Relaxed structures from a DFT study of Al on Hf's site in a stack of orthorhombic Hf0.5Zr0.5O2 between W(001) electrodes

They can include metastable forms and reference structures, such as a clean host or a free molecule. Learned potentials proposed many of the starting structures, and made any amorphous part.

A periodic cell (AlHf29O120W78Zr30), relaxed in r2SCAN:
258
Lattice="11.3919 0 0 0.3881 11.6729 0 0.2704 -0.4301 26.0584" pbc="T T T"
W 10.203 6.945 0.028
W 10.874 2.419 0.08
W 3.982 3.312 0.092
W 8.298 4.225 0.055
W 9.481 11.446 0.052
W 8.686 2.012 1.426
W 10.562 4.709 1.422
W 7.991 6.508 1.449
W 9.813 9.172 1.438
W 2.806 10.049 1.425
W 7.247 10.968 1.423
W 11.273 0.203 1.457
W 4.236 1.114 1.544
W 1.717 2.91 1.465
W 6.154 3.802 1.463
W 3.602 5.555 1.509
W 0.999 7.407 1.458
W 5.432 8.32 1.499
W 2.083 0.655 3.103
W 6.49 1.556 3.056
W 10.91 2.464 3.095
W 3.92 3.354 3.139
W 8.352 4.257 3.1
W 1.35 5.133 3.063
W 5.793 6.055 3.079
W 10.188 6.952 3.085
W 3.21 7.823 3.057
W 7.625 8.742 3.076
W 0.644 9.632 3.09
W 5.027 10.517 3.053
W 9.466 11.421 3.08
W 7.246 10.984 4.532
W 11.286 0.22 4.606
W 4.289 1.108 4.611
W 8.702 2.016 4.583
W 1.727 2.906 4.617
W 6.142 3.805 4.601
W 10.534 4.715 4.592
W 3.559 5.593 4.638
W 7.989 6.514 4.625
W 0.996 7.389 4.613
W 5.413 8.28 4.631
W 9.845 9.187 4.632
W 2.841 10.086 4.586
W 6.523 1.595 6.207
W 10.888 2.483 6.229
W 1.303 5.102 6.209
W 5.794 5.989 6.192
W 3.179 7.837 6.189
W 7.655 8.813 6.217
W 0.69 9.663 6.218
W 5.036 10.491 6.182
W 9.46 11.412 6.175
W 2.091 0.639 6.273
W 3.946 3.398 6.293
W 8.336 4.279 6.251
W 10.173 6.935 6.256
W 7.229 11.04 7.487
W 4.332 1.138 7.593
W 11.138 0.172 7.679
W 8.801 1.966 7.695
W 1.716 2.888 7.661
W 6.218 3.874 7.718
W 10.443 4.746 7.698
W 0.954 7.403 7.708
W 2.929 10.047 7.676
W 3.397 5.737 7.799
W 7.984 6.864 7.802
W 5.421 7.916 7.779
W 10.154 9.146 7.912
O 4.349 6.984 9.196
O 9.863 0.942 9.302
O 1.907 6.192 9.277
O 7.005 10.948 9.396
O 4.442 1.088 9.617
O 0.916 2.432 9.647
O 5.956 4.152 9.587
O 10.958 4.79 9.748
O 3.218 10.359 9.656
Hf 2.392 0.741 9.755
O 9.648 9.713 9.807
Hf 7.72 9.106 9.975
Hf 6.392 1.129 10.246
Hf 10.296 2.781 10.223
Hf 1.676 4.319 10.223
Hf 9.09 5.874 10.258
Hf 4.232 8.765 10.332
Hf 11.013 11.1 10.532
Hf 0.9 7.491 10.56
Al 5.178 5.022 10.851
O 3.492 4.496 11.266
O 6.005 9.041 11.283
O 1.1 -0.124 11.371
O 7.807 2.156 11.425
O 10.47 6.873 11.387
O 11.786 9.23 11.438
O 2.632 1.937 11.53
O 9.396 4.179 11.53
O 4.959 6.628 11.61
O 2.684 8.086 11.576
O 7.471 11.328 11.624
O 10.383 1.334 11.777
O 7.592 5.872 11.789
O 0.521 3.528 11.915
O 1.38 5.903 11.875
O 8.303 8.427 11.891
O 5.262 1.282 12.098
O 3.942 10.376 12.094
O 5.725 4.036 12.251
O 9.989 10.672 12.317
Zr 0.928 1.621 12.695
Zr 4.094 2.793 12.737
Zr 7.687 3.904 12.733
Zr 6.587 7.467 12.715
Zr 2.079 9.939 12.719
Zr 8.493 0.632 12.785
Zr 3.258 6.248 12.797
Zr 10.1 8.676 12.778
Zr 5.763 10.941 12.775
Zr 11 5.14 12.854
O 1.059 -0.095 13.964
O 9.454 4.431 14.047
O 3.424 4.56 13.974
O 10.412 6.915 13.955
O 0.558 9.068 14.026
O 5.939 9.211 13.971
O 2.583 2.057 14.057
O 7.943 2.278 14.06
O 4.997 6.746 14.085
O 7.477 11.413 14.124
O 2.553 7.279 14.437
O 11.525 2.622 14.466
O 7.732 7.531 14.493
O 4.626 0.196 14.579
O 9.76 0.577 14.579
O 5.218 2.853 14.649
O 7.04 4.928 14.565
O 0.802 5.219 14.552
O 9.506 9.502 14.635
O 3.184 9.854 14.6
Hf 2.731 0.181 15.325
Hf 9.67 2.541 15.325
Hf 1.861 3.609 15.319
Hf 5.149 4.86 15.307
Hf 8.729 5.974 15.31
Hf 0.659 7.262 15.297
Hf 4.284 8.31 15.322
Hf 7.578 9.561 15.304
Hf 11.196 10.657 15.257
Hf 6.313 1.305 15.354
O 3.371 4.382 16.547
O 10.303 6.71 16.464
O 5.802 9.05 16.547
O 1.315 11.372 16.547
O 2.467 1.873 16.57
O 7.849 2.055 16.599
O 9.368 4.229 16.571
O 4.907 6.552 16.627
O 11.829 8.893 16.639
O 7.312 11.209 16.594
O 0.704 3.625 17.041
O 8.228 8.602 17.043
O 10.058 10.666 16.987
O 5.185 1.313 17.103
O 10.314 1.629 17.06
O 5.822 3.975 17.114
O 7.643 5.988 17.116
O 1.349 6.295 17.051
O 3.132 8.314 17.063
O 3.737 10.948 17.108
Zr 8.623 0.49 17.837
Zr 10.996 5.166 17.762
Zr 10.075 8.681 17.832
Zr 0.8 1.558 17.87
Zr 4.106 2.855 17.883
Zr 7.694 3.945 17.882
Zr 3.201 6.316 17.881
Zr 6.532 7.526 17.875
Zr 2.045 9.842 17.91
Zr 5.623 10.977 17.86
O 10.419 6.948 18.958
O 7.044 -0.175 19.104
O 1.168 -0.075 19.127
O 2.572 2.163 19.122
O 9.529 4.438 19.129
O 3.535 4.639 19.104
O 5.947 9.316 19.125
O 7.988 2.293 19.189
O 5.08 6.843 19.263
O 0.56 9.144 19.366
O 9.451 9.78 19.44
O 9.805 0.59 19.51
O 0.857 5.24 19.529
O 4.662 0.305 19.625
O 11.519 2.594 19.583
O 7.844 7.656 19.573
O 3.346 9.827 19.628
O 5.284 2.894 19.684
O 7.07 4.951 19.673
O 2.647 7.293 19.651
Hf 0.674 7.196 20.23
Hf 8.845 6.069 20.319
Hf 7.604 9.665 20.261
Hf 6.439 1.332 20.432
Hf 9.653 2.552 20.419
Hf 1.795 3.629 20.36
Hf 5.141 4.989 20.371
Hf 2.824 0.056 20.453
Hf 4.356 8.345 20.614
Hf 11.127 10.741 20.576
O 10.419 6.688 21.428
O 3.287 4.429 21.649
O 7.55 11.188 21.602
O 2.539 1.822 21.659
O 9.464 4.316 21.73
O 6.178 8.922 21.721
O 1.466 11.213 21.692
O 7.941 2.205 21.782
O 10.298 1.038 21.881
O 4.859 6.51 21.884
O 10.402 9.559 21.931
O 0.575 3.429 22.037
O 5.787 3.893 22.027
O 7.688 6.262 22.024
O 1.33 6.435 21.992
O 5.263 1.197 22.12
O 4.105 10.799 22.116
O 3.124 8.283 22.277
Zr 4.158 2.788 22.573
Zr 7.604 4.305 22.724
Zr 0.785 1.347 22.759
Zr 11.186 5.315 22.784
Zr 3.066 6.295 23.044
Zr 6.029 10.973 22.989
Zr 6.421 7.418 23.338
Zr 8.891 1.237 23.512
Zr 2.873 9.878 23.633
Zr 10.202 8.937 23.935
O 6.959 0.665 24.034
O 1.521 5.06 24.006
O 8.048 8.478 23.972
O 0.937 9.233 24.028
O 1.938 0.296 24.106
O 6.588 5.432 24.135
O 10.376 6.647 24.099
O 5.203 9.388 24.125
O 9.776 11.016 24.102
O 10.86 1.907 24.211
O 8.504 3.269 24.212
O 3.83 3.384 24.349
W 6.455 0.827 25.912
W 1.772 5.026 25.916
W 5.18 10.227 25.935
W 2.433 0.123 26.04
W 6.004 5.836 25.958
W 3.643 7.144 25.976
W 7.833 8.27 26.024
W 0.918 9.208 26.042

A periodic cell (AlHf29O120W78Zr30), relaxed in r2SCAN:
258
Lattice="11.3919 0 0 0.3881 11.6729 0 0.2704 -0.4301 26.0584" pbc="T T T"
W 10.2 6.941 0.033
W 10.871 2.419 0.085
W 3.977 3.31 0.1
W 8.298 4.23 0.063
W 9.481 11.449 0.057
W 8.686 2.013 1.435
W 10.559 4.709 1.435
W 9.812 9.171 1.443
W 2.808 10.048 1.431
W 7.246 10.966 1.431
W 11.276 0.202 1.458
W 1.716 2.911 1.471
W 6.152 3.802 1.472
W 3.601 5.553 1.519
W 7.989 6.51 1.458
W 0.997 7.406 1.464
W 5.433 8.319 1.51
W 4.239 1.115 1.554
W 2.085 0.658 3.107
W 6.489 1.555 3.069
W 10.91 2.466 3.098
W 3.922 3.358 3.15
W 8.348 4.257 3.106
W 1.349 5.134 3.071
W 5.792 6.056 3.094
W 10.184 6.95 3.089
W 3.213 7.822 3.066
W 7.625 8.742 3.089
W 0.642 9.632 3.092
W 5.029 10.517 3.06
W 9.466 11.423 3.083
W 7.246 10.977 4.542
W 11.288 0.22 4.605
W 4.291 1.111 4.623
W 8.702 2.018 4.591
W 1.732 2.911 4.623
W 6.138 3.809 4.617
W 10.53 4.713 4.613
W 7.983 6.508 4.636
W 0.998 7.388 4.615
W 9.843 9.186 4.639
W 2.843 10.085 4.588
W 3.562 5.593 4.656
W 5.418 8.277 4.651
W 6.524 1.622 6.226
W 10.894 2.485 6.216
W 1.3 5.099 6.217
W 5.791 5.975 6.23
W 10.184 6.939 6.244
W 3.178 7.834 6.193
W 0.7 9.662 6.216
W 5.032 10.496 6.188
W 9.46 11.419 6.174
W 2.083 0.642 6.28
W 3.939 3.4 6.316
W 8.314 4.263 6.263
W 7.658 8.807 6.252
W 7.232 11.069 7.483
W 4.312 1.143 7.607
W 11.13 0.181 7.688
W 8.873 2.004 7.703
W 1.698 2.894 7.675
W 0.939 7.39 7.722
W 2.925 10.052 7.677
W 6.203 3.807 7.772
W 10.37 4.76 7.778
W 3.396 5.759 7.818
W 8.047 6.758 7.776
W 5.413 7.954 7.793
W 10.172 9.142 7.9
O 4.311 7.059 9.181
O 9.854 0.988 9.32
O 1.938 6.138 9.305
O 7.174 11.138 9.393
O 4.403 1.027 9.631
O 0.838 2.414 9.626
Hf 2.344 0.751 9.729
O 5.927 3.761 9.738
O 10.994 4.736 9.72
O 3.166 10.351 9.664
Hf 7.671 9.16 9.825
O 9.637 9.717 9.755
Hf 6.347 1.336 10.204
Hf 10.2 2.846 10.29
Hf 1.729 4.217 10.301
Hf 4.261 8.812 10.337
Hf 8.931 6.179 10.431
Hf 10.989 11.101 10.506
Hf 0.972 7.467 10.563
Al 5.454 5.012 10.945
O 3.617 4.535 11.265
O 6.074 9.132 11.268
O 1.094 -0.094 11.37
O 7.895 2.249 11.419
O 10.602 6.869 11.442
O 11.785 9.245 11.412
O 2.55 2.116 11.453
O 9.35 4.394 11.54
O 7.216 5.732 11.501
O 4.939 6.706 11.567
O 8.373 8.046 11.565
O 2.695 8.098 11.598
O 7.404 11.475 11.634
O 10.36 1.302 11.807
O 0.404 3.51 11.915
O 1.44 5.831 11.88
O 5.211 1.369 12.081
O 3.948 10.396 12.075
O 9.841 10.6 12.23
O 5.721 4.055 12.452
Zr 0.9 1.628 12.693
Zr 4.055 2.852 12.731
Zr 6.53 7.544 12.657
Zr 2.078 9.949 12.691
Zr 8.484 0.647 12.766
Zr 7.714 3.912 12.778
Zr 11.012 5.18 12.844
Zr 3.3 6.239 12.754
Zr 10.119 8.661 12.75
Zr 5.752 11.025 12.76
O 5.945 9.218 13.916
O 1.042 -0.103 13.954
O 2.569 2.042 14.025
O 9.461 4.43 14.05
O 3.395 4.57 13.992
O 10.401 6.918 13.974
O 0.534 9.057 13.982
O 7.924 2.274 14.064
O 5.025 6.744 14.059
O 7.468 11.416 14.123
O 7.785 7.533 14.33
O 2.56 7.266 14.43
O 11.527 2.603 14.485
O 4.62 0.202 14.58
O 9.756 0.565 14.559
O 7.069 4.938 14.601
O 0.784 5.213 14.574
O 9.498 9.509 14.588
O 3.177 9.85 14.577
O 5.177 2.845 14.713
Hf 11.191 10.649 15.246
Hf 2.717 0.177 15.314
Hf 9.671 2.531 15.334
Hf 1.862 3.607 15.32
Hf 5.153 4.849 15.297
Hf 8.74 5.998 15.309
Hf 0.678 7.249 15.297
Hf 4.267 8.3 15.306
Hf 7.572 9.572 15.277
Hf 6.303 1.309 15.369
O 10.313 6.706 16.473
O 5.808 9.036 16.509
O 1.312 11.368 16.539
O 2.472 1.87 16.556
O 7.853 2.046 16.602
O 9.373 4.229 16.569
O 3.369 4.387 16.555
O 4.905 6.549 16.612
O 11.826 8.893 16.62
O 7.306 11.193 16.591
O 0.71 3.621 17.046
O 3.131 8.313 17.049
O 8.24 8.566 16.975
O 10.045 10.655 16.963
O 5.196 1.308 17.127
O 10.316 1.618 17.057
O 5.826 3.983 17.122
O 7.647 5.996 17.107
O 1.353 6.297 17.057
O 3.738 10.941 17.09
Zr 8.625 0.476 17.843
Zr 10.999 5.162 17.764
Zr 10.071 8.668 17.816
Zr 0.807 1.558 17.868
Zr 4.111 2.861 17.881
Zr 7.699 3.946 17.881
Zr 3.208 6.31 17.878
Zr 6.529 7.525 17.862
Zr 2.045 9.841 17.908
Zr 5.615 10.975 17.86
O 10.424 6.949 18.958
O 7.042 -0.172 19.103
O 1.181 -0.076 19.116
O 2.573 2.169 19.113
O 9.53 4.441 19.13
O 3.539 4.641 19.107
O 5.961 9.312 19.104
O 7.993 2.294 19.189
O 5.082 6.843 19.255
O 0.56 9.145 19.362
O 9.442 9.786 19.407
O 9.809 0.586 19.51
O 0.858 5.238 19.531
O 4.66 0.299 19.627
O 11.518 2.59 19.579
O 2.648 7.293 19.646
O 7.855 7.66 19.551
O 3.355 9.823 19.617
O 5.283 2.893 19.688
O 7.071 4.954 19.667
Hf 0.677 7.194 20.229
Hf 8.844 6.072 20.319
Hf 7.606 9.665 20.258
Hf 6.44 1.333 20.434
Hf 9.654 2.553 20.423
Hf 1.796 3.627 20.362
Hf 5.144 4.989 20.374
Hf 2.825 0.049 20.459
Hf 4.353 8.34 20.618
Hf 11.119 10.734 20.579
O 10.42 6.688 21.427
O 7.546 11.187 21.599
O 2.537 1.819 21.655
O 9.462 4.317 21.731
O 3.287 4.425 21.651
O 6.176 8.918 21.712
O 1.457 11.211 21.684
O 7.939 2.205 21.785
O 10.294 1.04 21.883
O 4.855 6.51 21.882
O 10.37 9.561 21.922
O 0.572 3.425 22.035
O 5.788 3.894 22.031
O 7.682 6.264 22.018
O 1.331 6.433 21.991
O 5.26 1.195 22.121
O 4.102 10.792 22.117
O 3.12 8.282 22.275
Zr 4.157 2.787 22.574
Zr 7.605 4.308 22.729
Zr 0.783 1.344 22.76
Zr 11.186 5.315 22.787
Zr 6.027 10.972 22.99
Zr 3.064 6.295 23.052
Zr 6.418 7.421 23.345
Zr 8.89 1.239 23.518
Zr 2.869 9.87 23.643
O 6.959 0.661 24.036
O 1.521 5.058 24.008
O 8.045 8.479 23.975
Zr 10.193 8.939 23.95
O 0.93 9.23 24.025
O 1.936 0.292 24.105
O 6.594 5.439 24.14
O 10.372 6.64 24.102
O 5.21 9.384 24.127
O 9.783 11.021 24.105
O 10.862 1.91 24.214
O 8.505 3.272 24.217
O 3.832 3.373 24.352
W 6.457 0.822 25.918
W 1.775 5.03 25.92
W 5.179 10.228 25.938
W 2.438 0.117 26.04
W 6.001 5.835 25.967
W 3.642 7.143 25.982
W 7.836 8.277 26.033
W 0.92 9.208 26.044

A periodic cell (AlHf29O120W78Zr30), relaxed in r2SCAN:
258
Lattice="11.3919 0 0 0.3881 11.6729 0 0.2704 -0.4301 26.0584" pbc="T T T"
W 10.211 6.917 0.044
W 10.875 2.39 0.09
W 3.992 3.292 0.092
W 8.302 4.207 0.065
W 9.485 11.43 0.069
W 8.691 1.992 1.444
W 10.557 4.685 1.445
W 9.816 9.149 1.448
W 2.811 10.031 1.447
W 7.253 10.952 1.443
W 11.277 0.178 1.47
W 1.721 2.889 1.473
W 6.161 3.781 1.485
W 3.602 5.532 1.514
W 7.992 6.487 1.463
W 0.999 7.39 1.47
W 5.438 8.309 1.502
W 4.243 1.097 1.568
W 2.086 0.637 3.113
W 6.497 1.536 3.084
W 10.911 2.441 3.104
W 3.928 3.335 3.14
W 8.35 4.239 3.12
W 1.348 5.11 3.07
W 5.796 6.038 3.075
W 10.184 6.924 3.113
W 3.208 7.802 3.068
W 7.627 8.721 3.098
W 0.636 9.603 3.122
W 5.032 10.506 3.07
W 9.466 11.394 3.104
W 11.295 0.184 4.622
W 4.305 1.092 4.632
W 8.705 1.991 4.596
W 1.741 2.879 4.625
W 6.138 3.795 4.648
W 10.53 4.688 4.626
W 3.552 5.572 4.638
W 7.991 6.5 4.647
W 0.992 7.36 4.625
W 5.419 8.276 4.627
W 2.839 10.062 4.61
W 7.255 10.965 4.564
W 9.835 9.154 4.655
W 10.901 2.446 6.216
W 1.319 5.065 6.222
W 5.754 6.02 6.165
W 3.185 7.802 6.187
W 5.039 10.499 6.189
W 9.466 11.369 6.205
W 2.106 0.627 6.293
W 6.552 1.606 6.256
W 3.95 3.349 6.276
W 8.32 4.241 6.259
W 10.173 6.924 6.326
W 7.615 8.742 6.283
W 0.698 9.614 6.274
W 7.201 11.012 7.5
W 4.374 1.175 7.631
W 11.187 0.155 7.698
W 8.879 1.972 7.694
W 1.725 2.881 7.667
W 10.405 4.66 7.72
W 1.065 7.284 7.671
W 2.999 9.998 7.723
W 7.855 6.593 7.829
W 5.264 7.997 7.775
W 10.053 9.262 7.843
W 6.178 4.199 7.862
W 3.553 5.5 7.88
O 9.877 0.955 9.314
O 1.964 6.2 9.283
O 4.541 6.848 9.305
O 7.008 10.972 9.415
O 6.89 5.283 9.535
O 4.414 1.079 9.631
O 0.908 2.451 9.619
Hf 2.371 0.739 9.749
O 10.926 4.799 9.739
O 3.212 10.354 9.681
O 9.634 9.731 9.788
Hf 7.7 9.128 9.967
Hf 8.948 5.787 10.25
Hf 6.366 1.124 10.285
Hf 10.308 2.774 10.279
Hf 1.71 4.315 10.263
Al 5.208 5.307 10.417
Hf 4.246 8.749 10.371
Hf 0.857 7.445 10.55
Hf 11.025 11.092 10.526
O 3.507 4.656 11.247
O 6.018 9.081 11.276
O 1.133 -0.101 11.377
O 2.62 2.098 11.441
O 7.848 2.114 11.373
O 10.41 6.863 11.361
O 11.789 9.218 11.397
O 9.343 4.15 11.54
O 2.66 8.065 11.552
O 5.798 4.003 11.737
O 5.029 6.68 11.658
O 7.466 11.327 11.65
O 10.412 1.316 11.794
O 0.454 3.53 11.892
O 1.35 5.897 11.872
O 8.292 8.497 11.902
O 5.227 1.28 12.086
O 7.732 5.947 12.051
O 3.945 10.339 12.107
O 10.017 10.673 12.315
Zr 4.144 2.932 12.587
Zr 0.964 1.649 12.696
Zr 7.595 3.918 12.694
Zr 2.073 9.937 12.718
Zr 8.512 0.634 12.779
Zr 10.943 5.178 12.823
Zr 3.301 6.278 12.754
Zr 6.613 7.502 12.766
Zr 10.094 8.675 12.757
Zr 5.76 10.952 12.792
O 3.473 4.581 13.927
O 1.066 -0.082 13.951
O 2.63 2.088 13.99
O 7.966 2.296 14.021
O 10.397 6.927 13.951
O 0.556 9.073 14.007
O 5.945 9.242 13.995
O 7.093 -0.226 14.131
O 9.477 4.422 14.064
O 4.996 6.769 14.114
O 2.554 7.295 14.428
O 11.554 2.6 14.465
O 5.317 2.919 14.451
O 7.022 4.943 14.532
O 0.802 5.225 14.521
O 4.636 0.216 14.591
O 9.761 0.589 14.586
O 7.723 7.564 14.569
O 9.507 9.516 14.629
O 3.179 9.872 14.603
Hf 11.196 10.665 15.245
Hf 2.737 0.209 15.306
Hf 6.312 1.351 15.313
Hf 9.675 2.564 15.299
Hf 1.869 3.622 15.277
Hf 5.145 4.895 15.306
Hf 8.73 5.973 15.292
Hf 0.667 7.261 15.278
Hf 4.274 8.331 15.331
Hf 7.59 9.587 15.322
O 2.463 1.892 16.539
O 3.38 4.381 16.513
O 10.297 6.72 16.457
O 1.311 11.397 16.536
O 7.85 2.079 16.572
O 9.364 4.242 16.572
O 4.902 6.568 16.645
O 11.835 8.906 16.622
O 5.797 9.074 16.558
O 7.317 11.243 16.596
O 0.706 3.642 17.014
O 1.349 6.305 17.041
O 10.064 10.679 16.987
O 5.172 1.344 17.057
O 10.307 1.654 17.061
O 5.824 3.964 17.072
O 7.633 5.998 17.102
O 3.128 8.331 17.072
O 8.223 8.639 17.079
O 3.733 10.971 17.101
Zr 8.619 0.513 17.815
Zr 0.796 1.578 17.845
Zr 10.993 5.174 17.75
Zr 10.086 8.693 17.827
Zr 5.625 10.998 17.842
Zr 4.102 2.867 17.875
Zr 7.693 3.958 17.868
Zr 3.191 6.337 17.888
Zr 6.531 7.541 17.873
Zr 2.037 9.867 17.893
O 10.415 6.956 18.957
O 7.045 -0.162 19.097
O 1.156 -0.057 19.121
O 2.564 2.179 19.106
O 9.526 4.448 19.127
O 3.541 4.653 19.09
O 5.936 9.338 19.127
O 7.983 2.306 19.177
O 5.077 6.863 19.271
O 0.559 9.152 19.353
O 9.791 0.598 19.51
O 0.858 5.252 19.522
O 9.458 9.777 19.453
O 4.655 0.329 19.605
O 11.513 2.607 19.571
O 7.831 7.662 19.583
O 3.335 9.838 19.621
O 5.285 2.907 19.672
O 7.061 4.967 19.655
O 2.643 7.301 19.66
Hf 0.666 7.206 20.23
Hf 8.839 6.075 20.316
Hf 7.6 9.674 20.25
Hf 2.819 0.064 20.44
Hf 6.439 1.342 20.423
Hf 9.65 2.555 20.41
Hf 1.787 3.636 20.354
Hf 5.141 5.004 20.367
Hf 4.353 8.365 20.613
Hf 11.124 10.751 20.565
O 10.411 6.695 21.431
O 2.537 1.828 21.65
O 3.285 4.436 21.643
O 7.55 11.193 21.598
O 9.46 4.319 21.733
O 6.183 8.929 21.727
O 1.469 11.217 21.691
O 7.94 2.205 21.78
O 10.298 1.039 21.882
O 4.858 6.518 21.89
O 10.426 9.564 21.94
O 0.57 3.43 22.033
O 5.788 3.897 22.019
O 7.682 6.256 22.026
O 1.323 6.436 21.991
O 5.262 1.2 22.114
O 4.107 10.795 22.099
O 3.118 8.286 22.279
Zr 4.157 2.793 22.563
Zr 7.603 4.3 22.73
Zr 0.785 1.348 22.759
Zr 11.181 5.316 22.784
Zr 3.062 6.298 23.036
Zr 6.027 10.973 22.979
Zr 6.424 7.415 23.34
Zr 8.887 1.227 23.513
Zr 2.864 9.886 23.624
Zr 10.21 8.934 23.928
O 6.956 0.651 24.041
O 1.52 5.053 24.005
O 8.055 8.466 23.983
O 0.939 9.227 24.036
O 1.942 0.298 24.109
O 6.59 5.43 24.141
O 10.382 6.644 24.113
O 5.199 9.392 24.127
O 9.777 11.007 24.115
O 10.859 1.891 24.22
O 8.501 3.256 24.219
O 3.842 3.364 24.35
W 6.448 0.814 25.923
W 1.76 5.023 25.917
W 5.174 10.219 25.937
W 2.447 0.097 26.043
W 5.999 5.828 25.967
W 3.629 7.122 25.987
W 7.838 8.263 26.041
W 0.936 9.198 26.055
